Relaxed structures: amorphous SiO2/HfO2 with an oxide layer of 50% Ho and 50% In

Each slab has the added oxide between SiO2 below and HfO2 above. Learned potentials melted, quenched and relaxed it. DFT then relaxed only its middle, for up to 12 steps.

A slab (Hf24Ho4In4O108Si24), relaxed in r2SCAN:
164
Lattice="10.5 0 0 0 10.5 0 0 0 29" pbc="T T F"
O 6.88 1.986 5.268
O 9.453 3.037 5.258
O 0.9 5.006 5.362
O 8.8 5.603 5.483
O 7.811 8.13 5.503
O 8.746 0.333 5.641
O 3.539 5.602 5.66
Si 8.409 1.913 5.844
O 6.226 5.941 5.762
O 4.389 0.881 5.921
Si 9.922 4.499 5.878
O 1.839 7.519 5.872
O 4.967 3.49 5.967
Si 2.026 5.938 6.125
Si 7.684 6.596 6.105
Si 5.539 1.998 6.191
O 10.185 8.838 6.191
O 2.057 10.131 6.173
Si 4.941 5.082 6.278
Si 8.664 9.329 6.252
Si 1.22 8.806 6.615
Si 3.386 0.126 6.962
O 8.416 2.32 7.415
O 10.035 4.465 7.507
O 3.985 9.291 7.648
O 5.978 1.661 7.737
O 1.813 5.718 7.726
O 7.998 6.759 7.719
O 8.048 9.364 7.772
O 4.933 5.23 7.881
O 3.024 1.074 8.206
O 1.264 8.725 8.236
O 1.68 3.224 8.304
Si 0.859 4.606 8.421
O 5.887 7.891 8.43
Si 7.259 2.281 8.531
Si 7.469 8.053 8.571
Si 4.512 8.521 8.949
O 6.775 3.701 9.144
O 10.311 0.266 9.18
Si 2.799 2.389 9.17
O 4.205 3.166 9.235
Si 5.273 4.352 9.184
O 3.568 7.286 9.437
Si 1.063 9.792 9.402
O 7.795 1.27 9.665
O 0.464 5.149 9.882
O 7.993 8.058 10.089
Si 9.295 1.074 10.205
O 4.808 9.453 10.244
O 5.125 5.338 10.448
O 9.911 2.508 10.609
O 2.397 2.014 10.656
O 1.886 9.759 10.687
Si 3.909 6.375 10.754
O 2.688 5.432 11.235
Si 1.074 5.441 11.352
O 9.128 0.165 11.531
Si 7.708 7.782 11.696
Si 4.979 8.929 11.802
O 0.702 6.924 11.87
O 4.367 7.422 11.884
O 7.313 6.294 12.029
O 6.569 8.892 12.141
Si 10.038 2.947 12.2
O 0.504 4.246 12.31
Ho 2.502 0.768 12.373
O 9.043 8.193 12.517
O 0.315 1.572 12.84
O 8.581 3.07 12.849
O 4.243 9.987 12.752
Si 9.998 0.118 12.911
Si 0.049 7.876 13.012
O 0.659 9.473 12.989
O 5.705 2.859 13.363
Ho 6.982 4.722 13.425
Ho 7.139 1.391 13.711
O 8.948 0.023 14.09
O 3.052 1.391 14.405
O 0.187 7.275 14.458
O 4.483 7.792 14.674
O 5.353 4.911 14.874
In 4.246 3.066 14.957
O 8.222 5.156 15.113
Ho 4.244 9.843 15.077
O 6.044 0.489 15.197
O 2.783 4.646 15.635
O 8.004 2.097 15.77
Hf 4.255 6.281 15.759
In 9.251 6.801 15.854
O 0.212 1.309 15.991
Hf 9.169 0.231 16.127
O 2.389 9.528 16.114
O 8.13 8.55 16.159
In 2.123 1.22 16.721
Hf 8.13 3.938 16.835
O 4.132 2.084 16.911
O 10.166 4.272 17.035
In 6.274 1.26 17.159
O 2.844 6.771 17.23
Hf 1.659 4.91 17.261
O 5.486 6.754 17.336
O 6.18 3.443 17.448
O 0.355 6.83 17.373
O 10.414 9.615 17.383
O 5.391 9.663 17.383
Hf 6.909 8.194 17.742
Hf 1.741 8.552 17.721
O 8.176 6.105 17.767
O 8.02 0.161 17.899
O 1.647 2.956 17.913
O 2.569 0.003 18.44
O 8.509 2.873 18.477
O 3.326 4.749 18.602
Hf 4.739 3.287 18.849
Hf 10.354 3.054 18.933
Hf 4.307 6.532 19.034
Hf 9.66 6.656 19.052
Hf 4.312 9.934 19.115
Hf 9.527 9.991 19.13
O 3.149 8.209 19.231
O 8.354 8.276 19.172
O 5.37 1.31 19.378
O 0.37 4.972 19.518
O 5.681 8.246 19.542
O 0.393 8.341 19.536
O 0.167 1.166 19.551
O 5.63 4.922 19.605
O 4.451 3.064 21.193
O 9.7 3.06 21.184
O 4.451 6.565 21.192
O 9.699 6.563 21.184
O 4.452 10.067 21.192
O 9.701 10.065 21.189
O 1.731 3.066 21.38
O 6.98 3.067 21.386
O 1.73 6.564 21.384
O 6.98 6.568 21.392
O 1.732 10.063 21.383
O 6.982 10.069 21.387
Hf 0.617 1.314 21.665
Hf 5.866 1.317 21.675
Hf 0.618 4.813 21.666
Hf 5.868 4.817 21.677
Hf 0.618 8.314 21.668
Hf 5.869 8.318 21.674
Hf 3.202 3.064 22.775
Hf 8.456 3.064 22.773
Hf 3.205 6.563 22.776
Hf 8.458 6.565 22.776
Hf 3.204 10.064 22.775
Hf 8.455 10.066 22.775
O 9.754 1.315 23.145
O 9.754 4.812 23.141
O 4.502 8.314 23.148
O 9.754 8.31 23.144
O 2.059 1.317 23.191
O 4.502 1.314 23.152
O 7.311 1.318 23.2
O 2.059 4.814 23.197
O 4.503 4.816 23.151
O 7.313 4.815 23.202
O 2.06 8.315 23.198
O 7.312 8.321 23.202

A slab (Hf24Ho4In4O108Si24), relaxed in r2SCAN:
164
Lattice="10.5 0 0 0 10.5 0 0 0 30" pbc="T T F"
O 8.882 0.385 5.43
O 0.942 1.291 5.524
O 6.196 0.616 5.743
O 3.593 0.827 5.657
O 0.524 9.231 5.653
O 0.556 6.672 5.885
Si 10.387 0.167 6.01
O 7.774 2.646 6.223
O 2.601 3.229 6.166
Si 7.65 1.052 6.276
Si 2.325 1.642 6.267
O 9.667 4.363 6.382
O 2.803 8.039 6.389
Si 1.197 8.036 6.506
Si 4.857 0.524 6.641
O 7.023 5.058 6.646
O 5.389 7.23 6.572
Si 8.195 3.984 7.003
O 4.294 5.002 6.977
Si 0.125 5.529 6.951
Si 5.708 5.776 7.234
Si 4.173 8.086 7.25
O 4.696 9.592 7.342
Si 2.924 4.26 7.381
O 10.269 0.291 7.621
O 1.544 5.079 7.611
O 7.701 0.554 7.828
O 2.305 1.253 7.87
O 4.858 1.587 7.899
O 9.619 6.216 8.045
O 0.794 8.129 8.103
O 8.791 8.791 8.525
Si 8.999 10.402 8.531
O 8.339 3.732 8.599
O 3.883 7.493 8.744
Si 3.509 1.893 8.776
O 3.242 3.494 8.786
O 5.988 5.991 8.822
Si 9.894 7.629 8.781
O 5.941 3.236 9.805
Si 5.005 6.834 9.79
O 9.238 0.348 10.033
Si 7.542 3.53 10.008
O 3.319 1.582 10.36
O 10.041 7.527 10.379
O 5.792 8.131 10.376
O 0.728 2.064 10.503
O 4.64 5.608 10.84
O 8.594 2.653 10.889
Si 9.789 1.526 10.978
Si 5.432 4.171 11.144
Si 2.144 2.301 11.28
O 7.107 4.593 11.267
O 2.191 3.927 11.585
Si 9.332 7.534 11.841
Si 6.391 8.748 11.756
O 8.046 8.58 11.872
O 6.284 10.328 12.138
O 4.935 3.211 12.298
O 9.032 6.076 12.295
O 9.885 0.916 12.455
O 2.25 1.489 12.694
O 10.474 3.765 12.922
Si 1.424 4.507 12.915
O 5.694 7.794 12.852
In 8.418 4.287 13.035
O 10.323 8.222 12.973
O 1.419 6.104 13.221
Ho 4.386 1.245 13.439
Ho 8.071 0.119 13.462
O 8.204 2.383 13.915
In 0.525 1.927 14.041
Si 0.592 7.265 14.058
O 4.412 9.765 14.073
O 2.096 3.717 14.181
Si 5.177 8.373 14.289
O 7.407 5.281 14.591
O 4.272 7.242 14.989
O 1.498 8.251 15.021
O 10.02 6.58 15.087
O 6.6 8.582 15.125
O 9.936 0.397 15.189
O 5.049 3.963 15.25
O 7.038 0.657 15.282
O 3.356 1.62 15.42
Si 6.425 4.646 15.693
O 10.296 3.081 15.804
Hf 3.201 3.74 15.812
Hf 8.553 1.957 15.903
Ho 7.972 7.11 16.052
O 2.401 5.492 16.228
O 7.256 3.467 16.484
Hf 3.047 7.58 16.497
In 0.26 9.308 16.486
Ho 0.232 5.106 16.613
O 6.169 5.908 16.688
O 4.048 9.437 16.887
In 6.328 9.958 16.889
O 9.004 8.672 17.234
Hf 3.386 0.829 17.281
O 2.636 2.902 17.583
O 8.853 5.761 17.57
O 1.226 7.401 17.56
O 8.011 1.057 17.693
O 5.301 1.281 17.677
O 1.581 10.398 17.679
O 6.702 8.161 18.049
O 3.77 6.871 18.229
Hf 6.525 2.759 18.334
Hf 5.649 6.424 18.625
O 5.707 4.448 18.838
O 0.552 4.636 18.846
O 8.643 3.241 18.902
Hf 8.522 8.376 19.311
Hf 9.09 5.137 19.439
Hf 1.706 6.647 19.404
Hf 1.892 3.118 19.481
O 9.983 9.86 19.491
O 3.007 1.232 19.552
Hf 8.847 1.205 19.588
Hf 1.414 10.317 19.746
O 0.387 1.735 19.772
O 2.865 4.887 19.819
O 10.179 6.939 19.766
O 7.419 6.513 19.869
O 2.421 8.494 19.901
O 7.473 10.008 19.945
O 6.836 2.081 20.103
O 4.914 6.634 20.817
O 4.833 10.041 21.074
O 4.792 3.092 21.176
O 8.356 4.693 21.441
O 8.319 8.246 21.532
Hf 3.945 1.31 21.642
O 8.455 1.295 21.57
O 2.362 3.024 21.569
Hf 3.881 4.838 21.614
O 2.433 6.595 21.633
Hf 3.808 8.353 21.588
O 2.361 10.206 21.645
Hf 6.811 3.061 21.905
Hf 6.81 6.564 21.904
Hf 6.811 10.062 21.908
O 5.92 1.312 22.53
O 5.922 4.812 22.523
O 5.92 8.312 22.531
O 10.396 3.052 22.561
O 10.395 6.557 22.564
O 10.394 10.056 22.573
Hf 9.332 1.31 23.277
Hf 9.334 4.81 23.265
Hf 9.332 8.31 23.273
O 2.975 4.812 23.449
O 2.973 1.308 23.451
Hf 1.646 3.057 23.497
Hf 1.647 6.559 23.5
O 2.977 8.31 23.461
Hf 1.647 10.056 23.503
O 8.118 3.06 23.624
O 8.116 6.554 23.62
O 8.116 10.056 23.63
O 0.607 1.31 24.346
O 0.607 4.805 24.337
O 0.606 8.304 24.345

A slab (Hf24Ho4In4O108Si24), relaxed in r2SCAN:
164
Lattice="10.5 0 0 0 10.5 0 0 0 29" pbc="T T F"
O 8.595 2.858 5.237
O 0.786 3.398 5.413
O 10.207 0.818 5.501
O 5.875 2.416 5.558
O 2.65 5.409 5.575
O 3.262 2.797 5.712
Si 10.053 2.413 5.839
O 3.583 8.041 5.785
O 1.741 9.798 5.777
O 4.184 0.282 5.997
Si 7.246 3.088 6.138
Si 2.167 3.931 6.116
Si 4.482 1.883 6.242
O 9.866 8.601 6.195
O 5.073 6.066 6.349
Si 0.245 10.005 6.311
O 7.181 4.684 6.421
Si 3.532 6.531 6.389
O 7.477 7.368 6.387
Si 3.209 9.513 6.373
Si 6.567 6.095 6.924
Si 8.673 8.107 7.219
O 10.048 2.59 7.449
O 7.49 2.323 7.547
O 4.572 2.184 7.832
O 2.063 4.099 7.751
O 2.935 6.519 7.91
O 0.291 10.341 7.901
O 3.147 9.309 7.975
O 8.343 9.506 8.014
Si 8.811 2.454 8.469
O 6.499 6.269 8.545
O 8.938 7.068 8.488
Si 2.335 5.307 8.822
Si 9.527 10.202 8.911
O 8.928 1.078 9.344
Si 4.369 1.987 9.415
O 0.895 6.226 9.354
Si 3.564 9.579 9.534
O 4.505 0.402 9.618
O 8.891 3.52 9.666
Si 10.079 7.169 9.677
O 10.073 8.848 9.829
O 2.915 2.369 9.996
Si 7.448 6.435 9.953
O 3.078 5.101 10.193
O 5.448 2.894 10.256
O 4.486 8.481 10.315
O 7.001 7.918 10.44
O 2.205 9.721 10.401
O 9.005 6.386 10.636
O 0.472 2.263 10.745
O 6.834 5.2 10.891
Si 9.526 2.929 11.104
Si 5.82 8.646 11.243
Si 1.965 2.326 11.315
Si 5.859 4.005 11.395
O 6.164 10.185 11.615
O 8.533 1.804 11.694
Si 3.077 5.001 11.823
Si 1.857 9.965 11.983
O 9.756 4.123 12.109
O 4.63 4.761 12.117
O 2.286 1.034 12.246
O 2.233 3.676 12.191
O 0.393 9.612 12.456
O 6.581 3.232 12.611
Hf 6.981 1.135 12.655
O 2.631 6.303 12.677
O 5.705 7.841 12.686
O 2.877 9.009 12.866
O 8.279 7.081 13.325
Ho 8.314 4.725 13.407
O 8.25 0.054 13.671
Si 2.602 7.624 13.655
Si 6.795 7.425 13.833
Ho 9.664 8.941 14.03
O 1.149 7.573 14.418
O 5.884 0.87 14.647
O 8.377 3.043 14.807
O 6.312 6.209 14.835
O 3.794 7.551 14.789
O 6.942 8.61 14.952
O 4.62 3.926 15.076
O 9.788 5.064 15.081
In 4.964 9.467 15.349
O 10.221 0.177 15.546
In 8.243 1.048 15.483
In 4.365 2.045 15.7
Hf 4.334 5.672 15.683
O 3.268 0.143 15.777
Hf 0.375 6.379 15.922
O 2.26 2.576 16.104
O 9.307 7.661 16.054
O 2.318 5.458 16.331
Hf 1.398 0.696 16.538
Hf 8.84 3.804 16.622
Hf 7.384 7.322 16.791
O 7.446 2.21 16.982
O 10.352 2.463 17.216
O 5.777 8.689 17.155
O 7.884 5.441 17.293
O 5.166 5.859 17.423
O 1.288 9.36 17.449
Hf 1.679 3.791 17.593
O 0.038 5.143 17.559
O 4.91 1.871 17.788
O 1.82 1.779 18.481
O 8.183 7.723 18.597
Hf 6.841 2.116 18.884
O 3.202 3.986 18.891
O 8.529 3.409 18.986
O 8.454 0.727 19.067
O 3.262 7.407 19.069
Ho 9.25 5.629 19.248
Hf 1.83 8.84 19.218
Ho 5.046 8.998 19.153
Hf 10.151 2.011 19.255
Hf 4.434 5.662 19.256
O 3.251 10.307 19.343
Hf 3.738 1.812 19.354
In 9.164 9.284 19.405
O 0.323 7.476 19.741
O 0.401 0.034 19.816
O 5.768 0.522 19.802
O 5.706 3.644 19.777
O 0.494 3.772 19.777
O 5.769 7.069 19.86
O 4.41 1.997 21.435
O 9.66 2.003 21.429
O 4.406 5.501 21.433
O 9.655 5.503 21.43
O 4.409 9.001 21.436
O 9.658 8.994 21.433
O 1.686 1.996 21.631
O 6.938 1.997 21.622
O 1.684 5.497 21.636
O 6.933 5.497 21.623
O 1.686 8.991 21.634
O 6.935 8.998 21.624
Hf 0.573 0.244 21.916
Hf 5.819 0.247 21.917
Hf 0.571 3.746 21.917
Hf 5.82 3.746 21.914
Hf 0.569 7.244 21.923
Hf 5.819 7.247 21.913
Hf 3.157 1.994 23.021
Hf 8.407 1.997 23.012
Hf 3.158 5.495 23.022
Hf 8.404 5.496 23.014
Hf 3.157 8.993 23.023
Hf 8.404 8.996 23.015
O 2.008 0.243 23.446
O 4.45 0.249 23.392
O 7.258 0.247 23.441
O 9.699 0.25 23.383
O 2.008 3.745 23.447
O 4.45 3.746 23.387
O 7.257 3.747 23.44
O 9.698 3.749 23.386
O 4.453 7.247 23.39
O 7.257 7.247 23.439
O 9.699 7.246 23.394
O 2.01 7.244 23.453

A slab (Hf24Ho4In4O108Si24), relaxed in r2SCAN:
164
Lattice="10.5 0 0 0 10.5 0 0 0 29" pbc="T T F"
O 2.804 2.815 5.305
O 8.186 3.61 5.286
O 4.209 0.537 5.516
O 5.684 2.677 5.452
O 9.304 6.249 5.542
O 0.268 4.088 5.626
O 7.726 0.898 5.67
O 0.856 7.983 5.727
Si 4.201 2.12 5.878
O 6.186 9.282 5.948
Si 7.235 2.443 5.96
Si 9.264 4.665 5.959
O 3.549 8.567 6.035
O 8.827 8.846 5.969
Si 1.425 3.113 6.196
Si 9.853 7.605 6.279
Si 4.667 9.713 6.336
Si 7.643 9.903 6.361
O 0.707 1.694 6.59
Si 2.077 8.446 6.711
O 1.689 9.894 7.315
O 4.124 2.274 7.483
O 8.797 4.752 7.514
O 7.365 2.613 7.583
O 1.978 3.761 7.582
Si 0.971 0.713 7.873
O 2.145 7.383 7.943
O 10.065 7.369 7.905
O 4.688 10.034 7.925
O 7.71 10.076 7.972
Si 2.926 2.761 8.45
Si 7.881 3.848 8.5
O 10.11 0.345 8.636
O 1.993 1.491 8.88
O 6.761 5.079 8.898
Si 0.854 7.152 8.908
Si 8.749 10.18 9.172
O 5.591 7.921 9.363
O 3.579 3.784 9.454
Si 4.877 9.484 9.469
O 8.509 3.314 9.897
O 0.835 5.773 9.874
Si 6.245 6.375 9.851
O 8.851 8.784 9.911
O 0.976 8.386 9.962
O 5.325 0.483 10.225
O 8.141 0.75 10.172
O 3.438 9.294 10.243
O 5.067 5.644 10.706
Si 4.065 4.396 10.847
O 7.531 6.723 10.772
O 1.139 3.122 10.905
Si 1.936 9.306 10.862
O 1.232 0.288 10.995
Si 8.35 2.091 10.961
Si 1.186 4.781 11.196
Si 8.086 8.204 11.239
Si 5.411 1.571 11.454
O 4.7 3.043 11.49
O 6.806 9.106 11.537
O 2.759 5.006 11.584
Si 0.812 1.7 11.676
O 6.973 2.157 11.841
O 9.658 1.949 11.926
O 9.175 8.166 12.414
O 1.955 8.672 12.363
O 0.301 5.026 12.55
O 4.935 0.928 12.839
In 5.645 9.477 13.129
O 1.321 1.627 13.203
O 4.447 7.856 13.234
Si 2.937 8.22 13.624
Ho 10.297 7.007 13.717
O 7.05 0.032 14.136
Ho 0.045 3.177 14.171
O 2.075 6.959 14.203
Ho 6.572 2.189 14.335
O 8.427 3.51 14.353
O 3.196 3.949 14.56
O 8.546 6.528 14.743
O 3.011 9.452 14.679
In 1.428 0.136 14.967
O 10.099 1.153 15.392
O 0.058 8.764 15.458
Ho 8.526 10.041 15.515
In 2.492 5.57 15.614
O 4.758 1.899 15.682
Si 3.404 2.811 15.698
O 0.401 4.675 15.711
Hf 8.13 4.933 15.706
O 6.227 4.404 15.775
O 2.105 1.895 15.882
O 7.403 1.443 16.236
O 3.54 3.788 17.095
O 6.891 9.573 17.123
Hf 5.803 1.02 17.278
O 8.862 3.71 17.345
O 1.52 6.49 17.256
O 6.787 6.549 17.324
O 4.179 6.585 17.323
In 10.499 1.338 17.491
O 9.471 6.57 17.462
Hf 0.244 8.33 17.545
O 4.401 9.91 17.485
O 9.405 9.961 17.542
Hf 5.491 4.867 17.616
O 1.461 10.264 17.562
Hf 0.167 4.844 17.839
Hf 5.556 8.178 17.808
O 5.929 2.928 18.049
O 1.019 2.937 18.183
Hf 2.825 6.601 18.942
Hf 2.949 9.978 18.867
Hf 7.787 2.993 18.988
Hf 2.815 3.271 19.002
Hf 8.11 6.536 18.993
O 1.691 8.283 19.035
Hf 8.064 9.936 19.018
O 6.805 0.997 19.097
O 6.898 4.87 19.169
O 3.619 1.389 19.258
O 9.315 1.401 19.345
O 1.641 4.993 19.286
O 6.865 8.241 19.322
O 4.169 4.854 19.4
O 4.2 8.261 19.416
O 9.46 8.275 19.407
O 9.427 4.889 19.5
O 2.982 3.08 21.087
O 8.233 3.088 21.09
O 2.988 6.586 21.086
O 8.236 6.585 21.092
O 2.986 10.092 21.091
O 8.237 10.085 21.091
O 0.261 3.086 21.287
O 5.511 3.084 21.284
O 0.264 6.584 21.28
O 5.514 6.586 21.288
O 0.263 10.085 21.288
O 5.515 10.086 21.282
Hf 4.396 1.334 21.575
Hf 9.649 1.335 21.575
Hf 4.4 4.835 21.57
Hf 9.647 4.835 21.575
Hf 4.401 8.337 21.572
Hf 9.649 8.334 21.575
Hf 1.734 3.084 22.674
Hf 6.982 3.084 22.674
Hf 1.735 6.583 22.67
Hf 6.986 6.584 22.678
Hf 1.735 10.085 22.676
Hf 6.984 10.085 22.674
O 8.276 1.337 23.046
O 3.03 4.834 23.04
O 8.279 4.837 23.05
O 3.029 8.337 23.042
O 8.28 8.335 23.048
O 0.586 1.336 23.102
O 3.028 1.336 23.05
O 5.835 1.334 23.101
O 0.588 4.838 23.1
O 5.837 4.835 23.099
O 0.588 8.332 23.101
O 5.838 8.338 23.102

A slab (Hf24Ho4In4O108Si24), relaxed in r2SCAN:
164
Lattice="10.5 0 0 0 10.5 0 0 0 29" pbc="T T F"
O 7.322 1.73 5.262
O 6.641 9.567 5.342
O 9.236 10.458 5.371
O 7.495 7.1 5.528
O 0.609 8.67 5.487
O 7.77 4.581 5.58
O 1.306 0.767 5.73
Si 7.697 0.242 5.814
O 10.034 6.24 5.793
O 4.83 7.526 5.929
O 2.22 6.694 5.987
Si 0.179 10.134 6.025
Si 6.352 8.117 6.074
O 3.028 2.708 6.201
Si 7.357 3.101 6.168
Si 8.454 5.959 6.17
O 4.219 4.967 6.29
Si 0.727 7.261 6.287
Si 3.73 6.478 6.554
O 5.844 3.1 6.786
Si 1.938 1.7 6.902
Si 4.263 3.494 6.957
O 8.655 2.882 7.097
O 7.672 0.173 7.448
O 0.671 2.4 7.703
O 6.643 8.289 7.657
O 0.143 10.117 7.655
O 8.443 6.073 7.803
O 0.541 7.594 7.888
O 2.887 0.908 7.989
O 3.634 6.554 8.152
Si 9.725 2.888 8.284
O 3.903 3.24 8.549
Si 7.491 9.409 8.457
Si 0.024 8.908 8.736
O 8.939 8.764 8.791
O 10.012 4.357 8.919
Si 3.467 1.802 9.232
Si 8.755 5.394 9.21
O 9.489 1.946 9.611
O 7.613 4.317 9.646
Si 3.383 6.386 9.812
O 4.51 0.845 10.008
O 6.948 9.086 9.979
O 0.581 9.466 10.084
O 2.376 5.123 10.174
O 2.422 2.354 10.318
O 8.746 6.644 10.257
O 4.88 6.063 10.362
O 6.614 2.039 10.544
O 2.861 7.727 10.679
Si 7.843 7.955 10.834
Si 7.298 3.423 10.963
Si 2.1 3.765 11.088
Si 9.901 2.28 11.167
Si 5.492 1.121 11.288
O 0.525 3.411 11.416
Si 10.324 9.674 11.5
Si 5.715 5.92 11.741
O 8.936 8.871 11.651
O 8.6 2.993 11.835
O 6.332 4.385 11.826
O 6.799 7.14 11.791
O 10.23 0.789 11.864
Si 2.532 8.387 12.191
O 5.999 10.367 12.165
O 0.972 9.006 12.385
O 4.817 1.972 12.502
O 2.895 3.866 12.462
O 3.27 9.782 12.702
O 4.815 5.772 13.044
O 2.46 7.265 13.313
Hf 4.477 3.689 13.669
Hf 4.982 0.065 13.898
Ho 1.51 0.085 14.099
O 6.367 3.937 14.639
In 3.931 6.849 14.673
O 4.775 8.766 14.706
O 10.433 9.364 14.752
O 4.409 1.879 14.985
O 6.64 0.144 15.15
O 1.369 1.942 15.228
O 3.561 4.756 15.173
O 6.009 6.514 15.406
In 8.885 10.491 15.501
O 8.62 2.014 15.57
Si 6.864 5.173 15.601
Ho 10.313 7.136 15.579
O 0.677 5.042 15.694
O 2.704 10.245 15.743
O 8.446 5.597 15.792
In 10.294 3.167 15.917
O 8.399 8.502 16.086
Ho 6.403 2.189 16.222
O 2.149 7.091 16.309
Ho 6.189 8.573 16.31
Hf 2.923 1.677 16.727
Hf 2.361 5.039 16.774
O 6.683 4.413 17.074
In 3.056 8.928 17.312
O 4.535 0.199 17.425
O 4.138 3.28 17.434
O 1.53 3.224 17.486
O 4.602 7.531 17.525
O 9.874 10.331 17.588
O 9.907 7.031 17.739
O 9.465 3.768 17.807
Hf 8.289 5.395 18.113
Hf 8.661 8.788 18.107
O 7.248 7.247 18.184
O 7.022 9.838 18.185
O 2.084 0.78 18.302
O 6.551 2.019 18.405
O 1.696 5.439 18.759
O 1.721 8.685 18.892
Hf 5.522 0.303 19.146
Hf 5.414 3.596 19.057
Hf 0.558 0.07 19.202
Hf 0.406 3.671 19.167
Hf 0.702 7.045 19.328
Hf 5.512 6.972 19.259
O 6.88 5.108 19.459
O 10.199 1.852 19.721
O 4.366 5.38 19.68
O 4.453 1.927 19.822
O 9.758 5.382 19.753
O 9.793 8.798 19.789
O 4.767 8.873 19.768
O 0.49 0.107 21.395
O 5.739 0.107 21.385
O 0.489 3.605 21.392
O 5.737 3.61 21.385
O 0.491 7.111 21.391
O 5.739 7.106 21.383
O 3.212 0.111 21.578
O 8.464 0.108 21.585
O 3.208 3.608 21.577
O 8.463 3.609 21.584
O 3.213 7.108 21.584
O 8.461 7.111 21.579
Hf 4.328 1.86 21.864
Hf 9.58 1.859 21.877
Hf 4.325 5.357 21.866
Hf 9.576 5.361 21.87
Hf 4.328 8.86 21.864
Hf 9.58 8.858 21.875
Hf 1.746 0.107 22.976
Hf 6.992 0.107 22.971
Hf 1.742 3.606 22.974
Hf 6.989 3.608 22.971
Hf 1.742 7.108 22.975
Hf 6.989 7.108 22.97
O 5.696 1.861 23.338
O 0.444 5.362 23.343
O 5.692 5.359 23.342
O 5.696 8.859 23.339
O 0.447 1.859 23.352
O 2.891 1.858 23.393
O 8.137 1.858 23.397
O 2.886 5.354 23.395
O 8.134 5.361 23.394
O 0.45 8.857 23.35
O 2.892 8.861 23.394
O 8.138 8.856 23.398

A slab (Hf24Ho4In4O108Si24), relaxed in r2SCAN:
164
Lattice="10.5 0 0 0 10.5 0 0 0 29" pbc="T T F"
O 2.17 0.05 5.191
O 4.675 0.869 5.216
O 9.89 1.242 5.15
O 7.197 1.579 5.393
O 4.207 8.718 5.553
O 5.341 3.475 5.671
Si 0.76 0.581 5.843
Si 3.661 10.243 5.821
Si 5.706 1.906 5.936
O 4.379 6.017 5.93
O 2.787 3.875 6.033
Si 8.631 1.666 6.143
Si 4.265 4.461 6.385
Si 4.683 7.5 6.543
O 0.191 9.733 6.55
O 8.65 3.185 6.732
O 0.354 4.46 6.701
O 1.183 1.843 6.769
O 6.298 7.531 6.804
Si 1.56 3.396 6.98
O 8.454 5.859 7.107
Si 9.352 4.511 7.336
O 8.646 0.603 7.386
O 3.704 10.429 7.446
O 5.608 1.663 7.553
Si 7.62 7.162 7.691
O 8.622 8.437 7.689
Si 9.533 9.768 7.693
O 3.813 7.754 7.899
O 4.452 4.374 8.009
Si 4.726 0.668 8.476
O 2.054 3.38 8.525
O 9.582 4.357 8.932
O 5.804 9.909 8.953
Si 3.254 4.353 9.124
O 6.94 7.329 9.145
O 10.086 10.096 9.176
Si 3.486 7.453 9.399
O 2.915 5.93 9.563
Si 6.172 8.582 9.849
O 3.852 0.703 9.883
O 2.589 8.699 9.85
O 4.796 7.753 10.346
O 3.869 3.614 10.381
Si 9.312 4.727 10.513
O 0.076 8.05 10.591
Si 0.106 9.671 10.642
Si 2.985 10.05 10.732
O 8.044 5.65 10.755
O 1.467 0.049 10.968
O 0.158 5.469 11.11
O 6.997 8.928 11.179
O 6.288 3.134 11.317
O 8.964 3.37 11.406
Si 4.92 3.968 11.556
O 5.161 5.525 11.797
Si 0.157 6.956 11.82
O 9.863 10.104 12.009
O 3.508 9.544 12.191
Si 7.612 3.162 12.294
In 7.907 10.37 12.29
Ho 7.392 6.524 12.549
Ho 3.827 7.093 12.553
O 1.562 7.365 12.564
O 4.134 3.401 12.859
O 9.44 7.135 12.852
O 7.65 1.756 13.078
O 7.292 4.338 13.439
O 5.694 7.621 13.362
Ho 1.617 9.285 13.741
O 1.663 3.323 13.913
Si 3.169 3.91 14.053
O 3.285 5.529 14.248
O 7.476 9.837 14.198
In 5.383 9.371 14.287
O 1.979 0.786 14.645
O 9.983 1.767 14.716
O 3.307 8.309 14.657
Si 1.012 2.117 14.825
O 4.705 0.571 15.02
In 6.059 3.85 15.106
O 3.982 3.26 15.304
O 8.36 6.978 15.422
Ho 8.244 0.821 15.476
O 0.312 8.521 15.643
O 5.873 5.847 15.75
O 0.195 5.755 15.888
Si 9.925 7.16 15.915
In 3.629 6.746 15.97
O 6.789 2.244 16.064
O 6.197 8.473 16.054
Hf 3.444 1.322 16.2
Si 6.917 7.021 16.197
O 1.482 2.503 16.354
O 7.364 0.12 17.611
O 2.107 0.241 17.599
O 4.223 2.641 17.623
O 9.876 7.358 17.621
O 10.043 0.258 17.712
O 4.519 7.578 17.672
O 4.728 0.105 17.769
O 2.147 6.659 17.753
O 7.216 7.128 17.789
O 9.8 3.598 17.917
Hf 0.531 5.299 17.859
Hf 0.721 9.089 17.941
Hf 6.158 1.885 18.047
Hf 6.062 8.98 18.09
O 6.757 3.74 18.198
Hf 0.798 2.051 18.264
O 1.849 3.972 18.525
Hf 3.414 0.118 19.35
Hf 8.691 0.148 19.334
Hf 3.603 3.468 19.349
Hf 3.477 7.207 19.298
O 2.217 8.888 19.316
Hf 8.336 3.716 19.377
Hf 8.577 7.115 19.394
O 2.283 1.793 19.635
O 7.528 1.787 19.588
O 7.507 8.929 19.566
O 4.268 5.37 19.7
O 10.227 5.687 19.672
O 10.101 8.962 19.672
O 10.055 1.786 19.842
O 4.773 8.884 19.8
O 4.862 1.81 19.86
O 7.644 5.499 19.878
O 3.652 0.146 21.47
O 8.902 0.144 21.464
O 3.661 3.64 21.469
O 8.912 3.633 21.465
O 3.654 7.149 21.473
O 8.906 7.143 21.466
O 0.93 0.144 21.664
O 6.18 0.142 21.666
O 0.939 3.641 21.658
O 6.189 3.641 21.657
O 0.932 7.143 21.665
O 6.181 7.144 21.667
Hf 10.318 1.893 21.95
Hf 10.323 5.389 21.948
Hf 5.067 1.893 21.953
Hf 5.072 5.391 21.954
Hf 5.065 8.895 21.958
Hf 10.317 8.894 21.951
Hf 7.656 3.638 23.049
Hf 2.401 0.144 23.055
Hf 7.653 0.142 23.051
Hf 2.405 3.641 23.052
Hf 2.403 7.143 23.055
Hf 7.656 7.141 23.051
O 3.696 1.894 23.427
O 8.946 1.888 23.424
O 3.7 5.392 23.423
O 8.95 5.387 23.417
O 3.694 8.899 23.43
O 8.946 8.893 23.421
O 1.253 1.897 23.479
O 6.506 1.895 23.479
O 1.259 5.391 23.478
O 6.511 5.389 23.478
O 1.254 8.894 23.478
O 6.506 8.892 23.481
